Relaxed structures from a DFT study of SF6 adsorbed on bare TiN(111), ending in Ti

They can include metastable forms and reference structures, such as a clean host or a free molecule. Learned potentials proposed many of the starting structures, and made any amorphous part.

A slab (F6N36O12STi48, net moment 9.5 μB), relaxed in r2SCAN+rVV10 with the first 48 atoms held:
103
Lattice="10.3475 0 0 -5.1737 8.9612 0 0 0 29" pbc="T T F"
O 1.725 0 5
O 6.898 0 5
O -0.862 1.494 5
O 4.311 1.494 5
O 1.725 2.987 5
O 6.898 2.987 5
O -0.862 4.481 5
O 4.311 4.481 5
O -3.449 5.974 5
O 1.725 5.974 5
O -0.862 7.468 5
O 4.311 7.468 5
Ti 3.449 0 5.95
Ti 8.623 0 5.95
Ti 0.862 1.494 5.95
Ti 6.036 1.494 5.95
Ti -1.725 2.987 5.95
Ti 3.449 2.987 5.95
Ti 0.862 4.481 5.95
Ti 6.036 4.481 5.95
Ti -1.725 5.974 5.95
Ti 3.449 5.974 5.95
Ti -4.311 7.468 5.95
Ti 0.862 7.468 5.95
N 0 0 7.17
N 5.174 0 7.17
N 2.587 1.494 7.17
N 7.761 1.494 7.17
N 0 2.987 7.17
N 5.174 2.987 7.17
N -2.587 4.481 7.17
N 2.587 4.481 7.17
N 0 5.974 7.17
N 5.174 5.974 7.17
N -2.587 7.468 7.17
N 2.587 7.468 7.17
Ti 1.725 0 8.389
Ti 6.898 0 8.389
Ti -0.862 1.494 8.389
Ti 4.311 1.494 8.389
Ti 1.725 2.987 8.389
Ti 6.898 2.987 8.389
Ti -0.862 4.481 8.389
Ti 4.311 4.481 8.389
Ti -3.449 5.974 8.389
Ti 1.725 5.974 8.389
Ti -0.862 7.468 8.389
Ti 4.311 7.468 8.389
N 3.451 0.004 9.63
N 8.625 0.003 9.631
N 0.864 1.496 9.63
N 6.038 1.497 9.63
N -1.723 2.99 9.63
N 3.451 2.991 9.63
N 0.864 4.483 9.63
N 6.038 4.484 9.629
N -1.723 5.977 9.63
N 3.451 5.978 9.63
N -4.31 7.471 9.63
N 0.864 7.471 9.63
Ti -0.001 0.001 10.87
Ti 5.175 0.001 10.868
Ti 2.587 1.494 10.867
Ti 7.761 1.493 10.87
Ti 0.001 2.988 10.868
Ti 5.175 2.988 10.867
Ti -2.587 4.481 10.867
Ti 2.587 4.482 10.867
Ti 0.001 5.976 10.867
Ti 5.175 5.975 10.867
Ti -2.586 7.469 10.867
Ti 2.588 7.47 10.87
N 1.727 0.005 12.085
N 6.902 0.005 12.089
N -0.86 1.498 12.087
N 4.314 1.498 12.084
N 1.727 2.992 12.085
N 6.901 2.992 12.085
N -0.86 4.486 12.082
N 4.314 4.485 12.083
N -3.446 5.979 12.085
N 1.728 5.979 12.085
N -0.86 7.473 12.084
N 4.314 7.473 12.087
Ti 3.454 0.011 13.211
Ti 8.631 0.01 13.226
Ti 0.869 1.504 13.212
Ti 6.038 1.507 13.213
Ti -1.717 3.001 13.211
Ti 3.456 2.998 13.211
Ti 0.866 4.49 13.212
Ti 6.04 4.491 13.212
Ti -1.718 5.984 13.212
Ti 3.457 5.981 13.21
Ti -4.304 7.477 13.212
Ti 0.864 7.474 13.213
F 8.508 0.005 16.211
F 6.612 1.125 16.616
F 1.431 7.855 16.605
S 7.422 0.003 17.381
F 8.245 1.111 18.134
F 3.064 7.844 18.123
F 6.35 0 18.528

A slab (F6N36O12STi48, net moment 9.5 μB), relaxed in r2SCAN+rVV10 with the first 48 atoms held:
103
Lattice="10.3475 0 0 -5.1737 8.9612 0 0 0 29" pbc="T T F"
O 1.725 0 5
O 6.898 0 5
O -0.862 1.494 5
O 4.311 1.494 5
O 1.725 2.987 5
O 6.898 2.987 5
O -0.862 4.481 5
O 4.311 4.481 5
O -3.449 5.974 5
O 1.725 5.974 5
O -0.862 7.468 5
O 4.311 7.468 5
Ti 3.449 0 5.95
Ti 8.623 0 5.95
Ti 0.862 1.494 5.95
Ti 6.036 1.494 5.95
Ti -1.725 2.987 5.95
Ti 3.449 2.987 5.95
Ti 0.862 4.481 5.95
Ti 6.036 4.481 5.95
Ti -1.725 5.974 5.95
Ti 3.449 5.974 5.95
Ti -4.311 7.468 5.95
Ti 0.862 7.468 5.95
N 0 0 7.17
N 5.174 0 7.17
N 2.587 1.494 7.17
N 7.761 1.494 7.17
N 0 2.987 7.17
N 5.174 2.987 7.17
N -2.587 4.481 7.17
N 2.587 4.481 7.17
N 0 5.974 7.17
N 5.174 5.974 7.17
N -2.587 7.468 7.17
N 2.587 7.468 7.17
Ti 1.725 0 8.389
Ti 6.898 0 8.389
Ti -0.862 1.494 8.389
Ti 4.311 1.494 8.389
Ti 1.725 2.987 8.389
Ti 6.898 2.987 8.389
Ti -0.862 4.481 8.389
Ti 4.311 4.481 8.389
Ti -3.449 5.974 8.389
Ti 1.725 5.974 8.389
Ti -0.862 7.468 8.389
Ti 4.311 7.468 8.389
N 3.451 0.004 9.63
N 8.625 0.003 9.629
N 0.865 1.497 9.63
N 6.037 1.498 9.63
N -1.722 2.991 9.629
N 3.451 2.99 9.632
N 0.866 4.484 9.63
N 6.037 4.483 9.63
N -1.723 5.978 9.629
N 3.45 5.976 9.63
N -4.31 7.47 9.63
N 0.864 7.472 9.629
Ti 0.001 0.001 10.867
Ti 5.174 0.001 10.866
Ti 2.589 1.498 10.873
Ti 7.762 1.495 10.866
Ti 0.001 2.988 10.866
Ti 5.171 2.988 10.872
Ti -2.587 4.481 10.867
Ti 2.589 4.479 10.872
Ti 0.001 5.976 10.866
Ti 5.174 5.975 10.868
Ti -2.587 7.469 10.867
Ti 2.587 7.468 10.867
N 1.727 0.005 12.085
N 6.902 0.004 12.081
N -0.86 1.498 12.083
N 4.314 1.5 12.09
N 1.729 2.992 12.09
N 6.901 2.992 12.084
N -0.861 4.486 12.081
N 4.313 4.484 12.091
N -3.446 5.98 12.082
N 1.727 5.979 12.084
N -0.859 7.472 12.083
N 4.315 7.473 12.083
Ti 3.456 0.006 13.21
Ti 8.628 0.01 13.211
Ti 0.864 1.502 13.21
Ti 6.047 1.499 13.207
Ti -1.718 2.998 13.211
Ti 3.454 2.996 13.243
Ti 0.862 4.492 13.207
Ti 6.047 4.494 13.211
Ti -1.719 5.984 13.211
Ti 3.455 5.99 13.211
Ti -4.306 7.477 13.212
Ti 0.869 7.479 13.211
F 3.41 2.911 15.873
F 5.309 3.887 16.591
F 3.396 5.035 16.62
S 3.881 3.66 17.23
F 4.357 2.275 17.802
F 2.447 3.422 17.831
F 4.335 4.384 18.545

A slab (F6N36O12STi48, net moment 9.5 μB), relaxed in r2SCAN+rVV10 with the first 48 atoms held:
103
Lattice="10.3475 0 0 -5.1737 8.9612 0 0 0 29" pbc="T T F"
O 1.725 0 5
O 6.898 0 5
O -0.862 1.494 5
O 4.311 1.494 5
O 1.725 2.987 5
O 6.898 2.987 5
O -0.862 4.481 5
O 4.311 4.481 5
O -3.449 5.974 5
O 1.725 5.974 5
O -0.862 7.468 5
O 4.311 7.468 5
Ti 3.449 0 5.95
Ti 8.623 0 5.95
Ti 0.862 1.494 5.95
Ti 6.036 1.494 5.95
Ti -1.725 2.987 5.95
Ti 3.449 2.987 5.95
Ti 0.862 4.481 5.95
Ti 6.036 4.481 5.95
Ti -1.725 5.974 5.95
Ti 3.449 5.974 5.95
Ti -4.311 7.468 5.95
Ti 0.862 7.468 5.95
N 0 0 7.17
N 5.174 0 7.17
N 2.587 1.494 7.17
N 7.761 1.494 7.17
N 0 2.987 7.17
N 5.174 2.987 7.17
N -2.587 4.481 7.17
N 2.587 4.481 7.17
N 0 5.974 7.17
N 5.174 5.974 7.17
N -2.587 7.468 7.17
N 2.587 7.468 7.17
Ti 1.725 0 8.389
Ti 6.898 0 8.389
Ti -0.862 1.494 8.389
Ti 4.311 1.494 8.389
Ti 1.725 2.987 8.389
Ti 6.898 2.987 8.389
Ti -0.862 4.481 8.389
Ti 4.311 4.481 8.389
Ti -3.449 5.974 8.389
Ti 1.725 5.974 8.389
Ti -0.862 7.468 8.389
Ti 4.311 7.468 8.389
N 3.452 0.003 9.63
N 8.624 0.003 9.63
N 0.864 1.497 9.629
N 6.037 1.496 9.63
N -1.723 2.989 9.63
N 3.451 2.991 9.629
N 0.864 4.485 9.63
N 6.037 4.484 9.629
N -1.722 5.977 9.63
N 3.451 5.978 9.63
N -4.309 7.471 9.63
N 0.864 7.471 9.632
Ti 0.001 0.001 10.867
Ti 5.175 -0.001 10.873
Ti 2.588 1.495 10.867
Ti 7.761 1.494 10.867
Ti 0 2.988 10.866
Ti 5.174 2.987 10.867
Ti -2.586 4.482 10.867
Ti 2.587 4.482 10.868
Ti 0.002 5.978 10.871
Ti 5.174 5.976 10.866
Ti -2.586 7.469 10.866
Ti 2.585 7.469 10.871
N 1.727 0.005 12.082
N 6.901 0.004 12.09
N -0.859 1.5 12.083
N 4.314 1.499 12.086
N 1.727 2.991 12.084
N 6.901 2.992 12.082
N -0.859 4.485 12.084
N 4.315 4.485 12.084
N -3.448 5.979 12.083
N 1.726 5.981 12.088
N -0.859 7.472 12.09
N 4.314 7.472 12.084
Ti 3.45 0.012 13.211
Ti 8.635 0.011 13.209
Ti 0.868 1.502 13.211
Ti 6.043 1.509 13.213
Ti -1.721 2.998 13.212
Ti 3.454 2.999 13.212
Ti 0.87 4.489 13.21
Ti 6.043 4.489 13.211
Ti -1.724 5.979 13.209
Ti 3.457 5.981 13.211
Ti -4.306 7.48 13.211
Ti 0.868 7.476 13.235
F 0.862 7.481 16.011
F 6.06 0.691 16.584
F -1.041 8.527 16.582
S 0.364 8.332 17.281
F -0.152 7.005 17.948
F 1.772 8.129 17.949
F 5.05 0.204 18.518

A slab (F6N36O12STi48, net moment 9.5 μB), relaxed in r2SCAN+rVV10 with the first 48 atoms held:
103
Lattice="10.3475 0 0 -5.1737 8.9612 0 0 0 29" pbc="T T F"
O 1.725 0 5
O 6.898 0 5
O -0.862 1.494 5
O 4.311 1.494 5
O 1.725 2.987 5
O 6.898 2.987 5
O -0.862 4.481 5
O 4.311 4.481 5
O -3.449 5.974 5
O 1.725 5.974 5
O -0.862 7.468 5
O 4.311 7.468 5
Ti 3.449 0 5.95
Ti 8.623 0 5.95
Ti 0.862 1.494 5.95
Ti 6.036 1.494 5.95
Ti -1.725 2.987 5.95
Ti 3.449 2.987 5.95
Ti 0.862 4.481 5.95
Ti 6.036 4.481 5.95
Ti -1.725 5.974 5.95
Ti 3.449 5.974 5.95
Ti -4.311 7.468 5.95
Ti 0.862 7.468 5.95
N 0 0 7.17
N 5.174 0 7.17
N 2.587 1.494 7.17
N 7.761 1.494 7.17
N 0 2.987 7.17
N 5.174 2.987 7.17
N -2.587 4.481 7.17
N 2.587 4.481 7.17
N 0 5.974 7.17
N 5.174 5.974 7.17
N -2.587 7.468 7.17
N 2.587 7.468 7.17
Ti 1.725 0 8.389
Ti 6.898 0 8.389
Ti -0.862 1.494 8.389
Ti 4.311 1.494 8.389
Ti 1.725 2.987 8.389
Ti 6.898 2.987 8.389
Ti -0.862 4.481 8.389
Ti 4.311 4.481 8.389
Ti -3.449 5.974 8.389
Ti 1.725 5.974 8.389
Ti -0.862 7.468 8.389
Ti 4.311 7.468 8.389
N 3.45 0.002 9.63
N 8.626 0.003 9.63
N 0.864 1.496 9.63
N 6.038 1.497 9.629
N -1.723 2.991 9.629
N 3.45 2.99 9.63
N 0.864 4.484 9.629
N 6.037 4.485 9.63
N -1.723 5.979 9.63
N 3.452 5.978 9.63
N -4.31 7.471 9.632
N 0.865 7.471 9.629
Ti 5.174 0.001 10.866
Ti 2.587 1.495 10.867
Ti 7.762 1.495 10.866
Ti 0 2.988 10.866
Ti 5.174 2.989 10.866
Ti -2.587 4.482 10.866
Ti 2.588 4.482 10.866
Ti 0 5.976 10.867
Ti 5.176 5.979 10.873
Ti -2.59 7.469 10.873
Ti 2.587 7.469 10.867
Ti -5.172 8.96 10.872
N 1.726 0.003 12.091
N 6.9 0.005 12.083
N -0.859 1.499 12.084
N 4.315 1.499 12.082
N 1.728 2.993 12.083
N 6.901 2.992 12.082
N -0.859 4.485 12.083
N 4.314 4.486 12.085
N -3.447 5.981 12.091
N 1.727 5.979 12.083
N -0.86 7.473 12.085
N 4.316 7.473 12.09
Ti 3.459 0.014 13.209
Ti 8.622 0.013 13.208
Ti 0.869 1.51 13.209
Ti 6.042 1.505 13.21
Ti -1.719 2.997 13.211
Ti 3.455 2.996 13.212
Ti 0.867 4.492 13.211
Ti 6.042 4.486 13.209
Ti -1.715 5.981 13.21
Ti 3.45 5.983 13.21
Ti -4.307 7.478 13.243
Ti 0.868 7.477 13.212
F -4.308 7.758 15.862
F 5.014 5.967 16.754
F -3.11 6.094 16.786
S 6.062 7.012 17.298
F 4.887 7.944 17.773
F -3.237 8.071 17.804
F 6.083 6.294 18.691

A slab (F6N36O12STi48, net moment 4.1 μB), relaxed in r2SCAN+rVV10 with the first 48 atoms held:
103
Lattice="10.3475 0 0 -5.1737 8.9612 0 0 0 29" pbc="T T F"
O 1.725 0 5
O 6.898 0 5
O -0.862 1.494 5
O 4.311 1.494 5
O 1.725 2.987 5
O 6.898 2.987 5
O -0.862 4.481 5
O 4.311 4.481 5
O -3.449 5.974 5
O 1.725 5.974 5
O -0.862 7.468 5
O 4.311 7.468 5
Ti 3.449 0 5.95
Ti 8.623 0 5.95
Ti 0.862 1.494 5.95
Ti 6.036 1.494 5.95
Ti -1.725 2.987 5.95
Ti 3.449 2.987 5.95
Ti 0.862 4.481 5.95
Ti 6.036 4.481 5.95
Ti -1.725 5.974 5.95
Ti 3.449 5.974 5.95
Ti -4.311 7.468 5.95
Ti 0.862 7.468 5.95
N 0 0 7.17
N 5.174 0 7.17
N 2.587 1.494 7.17
N 7.761 1.494 7.17
N 0 2.987 7.17
N 5.174 2.987 7.17
N -2.587 4.481 7.17
N 2.587 4.481 7.17
N 0 5.974 7.17
N 5.174 5.974 7.17
N -2.587 7.468 7.17
N 2.587 7.468 7.17
Ti 1.725 0 8.389
Ti 6.898 0 8.389
Ti -0.862 1.494 8.389
Ti 4.311 1.494 8.389
Ti 1.725 2.987 8.389
Ti 6.898 2.987 8.389
Ti -0.862 4.481 8.389
Ti 4.311 4.481 8.389
Ti -3.449 5.974 8.389
Ti 1.725 5.974 8.389
Ti -0.862 7.468 8.389
Ti 4.311 7.468 8.389
N 3.451 0.011 9.632
N 0.857 1.492 9.632
N 6.043 1.496 9.63
N -1.721 2.988 9.631
N 3.447 2.991 9.634
N 0.853 4.483 9.635
N 6.035 4.487 9.63
N -1.721 5.986 9.635
N 3.451 5.967 9.633
N -4.306 7.471 9.638
N 0.872 7.471 9.63
N 3.455 8.956 9.634
Ti 2.57 1.501 10.863
Ti 7.779 1.493 10.864
Ti -0.006 2.976 10.876
Ti 5.188 2.992 10.851
Ti 2.558 4.467 10.867
Ti 7.755 4.484 10.851
Ti 0.006 5.995 10.867
Ti 5.173 5.977 10.87
Ti 2.603 7.446 10.863
Ti -2.572 7.492 10.871
Ti 0.002 8.96 10.859
Ti 5.17 8.952 10.884
N 4.308 1.511 12.03
N 6.902 2.994 12.034
N -0.866 4.51 12.026
N 4.31 4.469 12.034
N -3.439 5.978 12.042
N 1.738 8.96 12.021
N 1.731 0.003 12.093
N 9.477 1.481 12.109
N 1.722 2.993 12.111
N 1.723 5.973 12.091
N -0.856 7.484 12.099
N 4.315 7.456 12.114
Ti 3.485 0.069 13.223
Ti 0.856 1.484 13.191
Ti -1.733 3.024 13.245
Ti 0.803 4.502 13.231
Ti 3.46 5.912 13.217
Ti -1.738 5.993 13.248
Ti -4.273 7.452 13.234
Ti 0.899 7.509 13.208
Ti 3.422 8.942 13.235
Ti 6.059 1.52 13.28
Ti 3.485 2.998 13.253
Ti 6.039 4.474 13.32
F 4.26 1.455 14.539
F 4.259 4.535 14.546
F -0.793 4.61 14.529
F -3.454 6.078 14.545
F 1.729 8.858 14.528
S 6.999 2.947 14.923
F 6.865 2.329 16.553

A slab (F6N36O12STi48), relaxed in rev-vdW-DF2 with the first 48 atoms held:
103
Lattice="10.362 0 0 -5.181 8.9737 0 0 0 29.0406" pbc="T T F"
O 1.727 0 5.007
O 6.908 0 5.007
O -0.863 1.496 5.007
O 4.317 1.496 5.007
O 1.727 2.991 5.007
O 6.908 2.991 5.007
O -0.863 4.487 5.007
O 4.317 4.487 5.007
O -3.454 5.982 5.007
O 1.727 5.982 5.007
O -0.863 7.479 5.007
O 4.317 7.479 5.007
Ti 3.454 0 5.958
Ti 8.635 0 5.958
Ti 0.863 1.496 5.958
Ti 6.045 1.496 5.958
Ti -1.727 2.991 5.958
Ti 3.454 2.991 5.958
Ti 0.863 4.487 5.958
Ti 6.045 4.487 5.958
Ti -1.727 5.982 5.958
Ti 3.454 5.982 5.958
Ti -4.317 7.479 5.958
Ti 0.863 7.479 5.958
N 0 0 7.18
N 5.181 0 7.18
N 2.591 1.496 7.18
N 7.772 1.496 7.18
N 0 2.991 7.18
N 5.181 2.991 7.18
N -2.591 4.487 7.18
N 2.591 4.487 7.18
N 0 5.982 7.18
N 5.181 5.982 7.18
N -2.591 7.479 7.18
N 2.591 7.479 7.18
Ti 1.727 0 8.401
Ti 6.908 0 8.401
Ti -0.863 1.496 8.401
Ti 4.317 1.496 8.401
Ti 1.727 2.991 8.401
Ti 6.908 2.991 8.401
Ti -0.863 4.487 8.401
Ti 4.317 4.487 8.401
Ti -3.454 5.982 8.401
Ti 1.727 5.982 8.401
Ti -0.863 7.479 8.401
Ti 4.317 7.479 8.401
N 3.456 0.003 9.643
N 8.629 0.001 9.64
N 0.866 1.496 9.635
N 6.047 1.495 9.64
N 3.456 2.99 9.637
N 8.633 2.99 9.636
N 0.865 4.497 9.642
N 6.048 4.487 9.632
N -1.722 5.992 9.637
N 3.449 5.984 9.643
N -4.313 7.481 9.636
N 0.865 7.484 9.645
Ti 5.176 0.005 10.877
Ti 2.594 1.495 10.877
Ti 7.768 1.496 10.886
Ti -0.003 2.997 10.869
Ti 5.177 2.984 10.874
Ti -2.57 4.502 10.863
Ti 2.603 4.473 10.875
Ti -0.005 5.992 10.886
Ti 5.17 5.986 10.873
Ti -2.589 7.484 10.887
Ti 2.592 7.476 10.886
Ti 5.163 8.973 10.861
N 1.71 0.001 12.112
N 6.93 0.018 12.129
N -0.87 1.509 12.088
N 4.311 1.507 12.102
N 1.742 2.992 12.11
N 6.928 3.01 12.093
N -0.866 4.489 12.069
N 4.33 4.487 12.079
N 1.738 5.973 12.127
N 6.901 5.984 12.09
N -0.878 7.461 12.126
N 4.318 7.478 12.082
Ti 3.509 0.012 13.246
Ti 8.711 0.002 13.232
Ti 0.871 1.498 13.183
Ti 6.028 1.495 13.247
Ti -1.723 2.99 13.205
Ti 3.48 3.027 13.229
Ti 0.819 4.486 13.202
Ti 6.043 4.484 13.156
Ti -1.744 5.927 13.238
Ti 3.497 5.984 13.225
Ti 0.831 7.549 13.245
Ti 6.051 7.463 13.2
F 2.641 7.437 14.448
F 7.862 1.53 14.457
F 2.485 1.556 14.456
F 2.537 4.482 14.467
F 0.009 5.939 14.467
F -2.667 7.461 14.453
S 5.177 0.091 14.954

A slab (F6N36O12STi48), relaxed in vdW-DF2 with the first 48 atoms held:
103
Lattice="10.6041 0 0 -5.3021 9.1834 0 0 0 29.7192" pbc="T T F"
O 1.768 0 5.124
O 7.069 0 5.124
O -0.883 1.531 5.124
O 4.418 1.531 5.124
O 1.768 3.061 5.124
O 7.069 3.061 5.124
O -0.883 4.592 5.124
O 4.418 4.592 5.124
O -3.535 6.122 5.124
O 1.768 6.122 5.124
O -0.883 7.653 5.124
O 4.418 7.653 5.124
Ti 3.534 0 6.098
Ti 8.837 0 6.098
Ti 0.883 1.531 6.098
Ti 6.186 1.531 6.098
Ti -1.768 3.061 6.098
Ti 3.534 3.061 6.098
Ti 0.883 4.592 6.098
Ti 6.186 4.592 6.098
Ti -1.768 6.122 6.098
Ti 3.534 6.122 6.098
Ti -4.418 7.653 6.098
Ti 0.883 7.653 6.098
N 0 0 7.348
N 5.302 0 7.348
N 2.651 1.531 7.348
N 7.953 1.531 7.348
N 0 3.061 7.348
N 5.302 3.061 7.348
N -2.651 4.592 7.348
N 2.651 4.592 7.348
N 0 6.122 7.348
N 5.302 6.122 7.348
N -2.651 7.653 7.348
N 2.651 7.653 7.348
Ti 1.768 0 8.597
Ti 7.069 0 8.597
Ti -0.883 1.531 8.597
Ti 4.418 1.531 8.597
Ti 1.768 3.061 8.597
Ti 7.069 3.061 8.597
Ti -0.883 4.592 8.597
Ti 4.418 4.592 8.597
Ti -3.535 6.122 8.597
Ti 1.768 6.122 8.597
Ti -0.883 7.653 8.597
Ti 4.418 7.653 8.597
N 3.544 0.004 9.865
N 8.835 0.004 9.876
N 0.885 1.52 9.866
N 6.196 1.54 9.867
N -1.765 3.057 9.868
N 3.537 3.062 9.869
N 0.89 4.588 9.867
N 6.179 4.606 9.864
N -1.766 6.124 9.861
N 3.521 6.125 9.87
N 0.89 7.654 9.867
N 6.179 7.659 9.861
Ti 5.33 0.004 11.11
Ti 2.648 1.522 11.133
Ti 0.013 3.042 11.103
Ti 5.318 3.086 11.124
Ti 2.649 4.582 11.147
Ti 7.94 4.585 11.113
Ti 0.005 6.112 11.111
Ti 5.274 6.131 11.112
Ti -2.659 7.674 11.108
Ti 2.647 7.664 11.148
Ti 5.288 9.179 11.141
Ti 7.959 1.525 11.156
N 4.412 1.535 12.323
N -0.871 4.615 12.324
N -3.514 6.12 12.318
N -0.907 7.653 12.32
N 7.039 0.016 12.439
N -0.879 1.554 12.435
N 1.778 3.066 12.387
N 7.076 3.089 12.414
N 4.43 4.566 12.388
N 1.749 6.103 12.398
N 4.432 7.638 12.435
N -3.516 9.18 12.402
Ti 0.912 1.515 13.496
Ti 6.152 1.613 13.527
Ti -1.741 3.143 13.524
Ti 6.192 4.698 13.527
Ti 3.489 6.102 13.526
Ti -4.346 7.63 13.516
Ti 0.867 7.636 13.535
Ti 3.55 3.024 13.556
Ti 0.837 4.536 13.566
Ti -1.745 6.154 13.611
Ti 3.495 9.131 13.57
Ti -1.685 9.181 13.578
F 0.078 0.042 14.789
F 7.959 1.627 14.792
F 4.473 1.495 14.908
F -0.869 4.596 14.923
F 7.044 6.123 14.916
F -0.898 7.704 14.913
S 2.582 7.487 15.289

A slab (F6N36O12STi48), relaxed in rev-vdW-DF2 with the first 48 atoms held:
103
Lattice="10.362 0 0 -5.181 8.9737 0 0 0 29.0406" pbc="T T F"
O 1.727 0 5.007
O 6.908 0 5.007
O -0.863 1.496 5.007
O 4.317 1.496 5.007
O 1.727 2.991 5.007
O 6.908 2.991 5.007
O -0.863 4.487 5.007
O 4.317 4.487 5.007
O -3.454 5.982 5.007
O 1.727 5.982 5.007
O -0.863 7.479 5.007
O 4.317 7.479 5.007
Ti 3.454 0 5.958
Ti 8.635 0 5.958
Ti 0.863 1.496 5.958
Ti 6.045 1.496 5.958
Ti -1.727 2.991 5.958
Ti 3.454 2.991 5.958
Ti 0.863 4.487 5.958
Ti 6.045 4.487 5.958
Ti -1.727 5.982 5.958
Ti 3.454 5.982 5.958
Ti -4.317 7.479 5.958
Ti 0.863 7.479 5.958
N 0 0 7.18
N 5.181 0 7.18
N 2.591 1.496 7.18
N 7.772 1.496 7.18
N 0 2.991 7.18
N 5.181 2.991 7.18
N -2.591 4.487 7.18
N 2.591 4.487 7.18
N 0 5.982 7.18
N 5.181 5.982 7.18
N -2.591 7.479 7.18
N 2.591 7.479 7.18
Ti 1.727 0 8.401
Ti 6.908 0 8.401
Ti -0.863 1.496 8.401
Ti 4.317 1.496 8.401
Ti 1.727 2.991 8.401
Ti 6.908 2.991 8.401
Ti -0.863 4.487 8.401
Ti 4.317 4.487 8.401
Ti -3.454 5.982 8.401
Ti 1.727 5.982 8.401
Ti -0.863 7.479 8.401
Ti 4.317 7.479 8.401
N 3.457 -0.001 9.639
N 8.628 0.002 9.637
N 0.865 1.496 9.639
N 6.043 1.499 9.641
N -1.728 2.993 9.635
N 3.46 2.985 9.636
N 0.863 4.49 9.635
N 6.044 4.487 9.636
N -1.721 5.993 9.634
N 3.452 5.986 9.636
N -4.316 7.482 9.637
N 0.868 7.48 9.639
Ti 5.182 0.001 10.877
Ti 10.349 0.008 10.867
Ti 2.585 1.492 10.875
Ti 7.771 1.498 10.873
Ti 0.002 2.986 10.875
Ti 5.191 2.992 10.886
Ti -2.588 4.504 10.862
Ti 2.593 4.481 10.859
Ti 0.008 5.988 10.878
Ti 5.185 5.98 10.87
Ti -2.6 7.482 10.881
Ti 2.589 7.471 10.888
N 1.726 0.016 12.12
N -0.851 1.517 12.102
N 4.323 1.504 12.118
N 1.719 3.003 12.078
N 6.918 2.994 12.103
N -0.854 4.482 12.081
N 4.32 4.472 12.104
N -3.43 5.98 12.098
N 1.717 5.973 12.107
N -0.867 7.48 12.113
N 4.295 7.488 12.107
N 1.72 8.967 12.114
Ti 8.64 0.046 13.215
Ti 0.873 1.516 13.219
Ti -1.729 3.016 13.176
Ti 3.428 2.988 13.214
Ti 0.858 4.476 13.187
Ti 6.055 4.49 13.208
Ti -1.715 5.972 13.214
Ti 3.435 5.971 13.198
Ti 6.033 7.471 13.167
Ti 6.03 1.474 13.277
Ti 0.869 7.515 13.278
Ti -1.663 8.961 13.268
F 5.173 5.968 14.445
F -2.65 7.402 14.442
F 0.034 0.003 14.455
F 5.105 3.098 14.458
F 2.706 7.477 14.453
S 5.187 0.006 14.907
F 5.173 0.017 16.692

A slab (F6N36O12STi48), relaxed in vdW-DF2 with the first 48 atoms held:
103
Lattice="10.6041 0 0 -5.3021 9.1834 0 0 0 29.7192" pbc="T T F"
O 1.768 0 5.124
O 7.069 0 5.124
O -0.883 1.531 5.124
O 4.418 1.531 5.124
O 1.768 3.061 5.124
O 7.069 3.061 5.124
O -0.883 4.592 5.124
O 4.418 4.592 5.124
O -3.535 6.122 5.124
O 1.768 6.122 5.124
O -0.883 7.653 5.124
O 4.418 7.653 5.124
Ti 3.534 0 6.098
Ti 8.837 0 6.098
Ti 0.883 1.531 6.098
Ti 6.186 1.531 6.098
Ti -1.768 3.061 6.098
Ti 3.534 3.061 6.098
Ti 0.883 4.592 6.098
Ti 6.186 4.592 6.098
Ti -1.768 6.122 6.098
Ti 3.534 6.122 6.098
Ti -4.418 7.653 6.098
Ti 0.883 7.653 6.098
N 0 0 7.348
N 5.302 0 7.348
N 2.651 1.531 7.348
N 7.953 1.531 7.348
N 0 3.061 7.348
N 5.302 3.061 7.348
N -2.651 4.592 7.348
N 2.651 4.592 7.348
N 0 6.122 7.348
N 5.302 6.122 7.348
N -2.651 7.653 7.348
N 2.651 7.653 7.348
Ti 1.768 0 8.597
Ti 7.069 0 8.597
Ti -0.883 1.531 8.597
Ti 4.418 1.531 8.597
Ti 1.768 3.061 8.597
Ti 7.069 3.061 8.597
Ti -0.883 4.592 8.597
Ti 4.418 4.592 8.597
Ti -3.535 6.122 8.597
Ti 1.768 6.122 8.597
Ti -0.883 7.653 8.597
Ti 4.418 7.653 8.597
N 8.83 0.004 9.86
N 0.884 1.53 9.861
N 6.183 1.533 9.865
N -1.769 3.064 9.855
N 3.539 3.053 9.859
N 0.883 4.594 9.855
N 6.184 4.589 9.858
N -1.761 6.132 9.856
N 3.531 6.126 9.859
N -4.416 7.657 9.861
N 0.889 7.656 9.863
N -1.762 9.181 9.864
Ti 5.309 0.001 11.133
Ti 10.592 0.01 11.115
Ti 2.64 1.52 11.119
Ti 7.948 1.538 11.116
Ti -0.001 3.054 11.132
Ti -2.653 4.614 11.108
Ti 2.65 4.582 11.101
Ti 0.014 6.128 11.125
Ti 5.305 6.118 11.11
Ti 2.657 7.649 11.15
Ti -2.658 7.652 11.141
Ti 5.305 3.061 11.151
N 1.759 3.074 12.346
N 1.763 0.014 12.403
N -0.869 1.548 12.385
N 4.427 1.543 12.408
N 7.075 3.064 12.383
N -0.874 4.585 12.354
N 4.424 4.579 12.387
N -3.513 6.121 12.382
N 1.759 6.114 12.385
N -0.895 7.655 12.402
N 4.397 7.661 12.393
N 1.76 9.168 12.399
Ti 8.824 0.077 13.529
Ti 0.914 1.572 13.537
Ti -1.774 3.086 13.48
Ti 3.481 3.063 13.531
Ti 0.877 4.582 13.495
Ti 6.229 4.591 13.521
Ti -1.744 6.086 13.531
Ti 3.5 6.082 13.506
Ti 6.167 7.648 13.462
Ti 3.602 0.011 13.584
Ti 6.195 1.494 13.604
Ti 0.863 7.676 13.598
F 5.29 6.1 14.746
F -2.707 7.574 14.738
F 2.758 7.645 14.749
F 0.029 0.021 14.755
F 5.228 3.162 14.753
S 5.304 0 15.248
F -0.019 9.17 17.145
